Computed properties of ScV2N2Br (P-6m2)

The formula and the starting structure were drawn at random, so another structure may well be more stable.

Method
Quantum ESPRESSO relaxed the cell in PBE, with GBRV 1.5 ultrasoft PBE pseudopotentials, cutoffs of 40 Ry for the orbitals and 320 Ry for the density, and Gaussian smearing of 0.1 eV. A copy was also relaxed with the machine-learned potential SevenNet-l3i5.

Computing times, on virtual CPUs of a shared server
Method | k-points | One run
PBE (Quantum ESPRESSO) | 13×13×4 | 87 s on 2 CPUs
SevenNet-l3i5 | n/a | under 1 s on 1 CPU
One run is the wall time to compute the 6-atom cell from scratch, at fixed geometry with those k-points, plus any analysis of its bands, orbitals and charges, which differs between methods.

The density of states is a broadened average over interpolated bands, and can be 20% or more from the value at the Fermi level itself. The formation energy's elemental references include the Br2 molecule.

Structure
data_ScV2N2Br
_symmetry_space_group_name_H-M 'P-6m2'
_symmetry_Int_Tables_number 187
_cell_length_a 3.118
_cell_length_b 3.118
_cell_length_c 9.373
_cell_angle_alpha 90
_cell_angle_beta 90
_cell_angle_gamma 120
loop_
_atom_site_label
_atom_site_fract_x
_atom_site_fract_y
_atom_site_fract_z
N1 0.3333 0.6667 0.3468
Sc1 0.6667 0.3333 0.5
V1 0 0 0.2545
Br1 0 0 0

Properties
Formation energy (eV/atom): PBE gives −0.920, SevenNet-l3i5 gives −0.870
Volume per atom (Å³): PBE gives 13.15, SevenNet-l3i5 gives 13.85
Bulk modulus (GPa): PBE gives 147
Density of states at E_F (states/eV per atom): PBE gives 0.76
Shear modulus (GPa): PBE gives 66
Debye temperature from elasticity (K): PBE gives 496
Highest phonon at Γ (cm⁻¹): PBE gives 508, SevenNet-l3i5 gives 439

It has no band gap in PBE, and the states at the Fermi level are mainly V d.

Stability
At 0 K, PBE finds no imaginary vibration at the zone centre, though SevenNet-l3i5 finds a vibration that is very soft or unstable.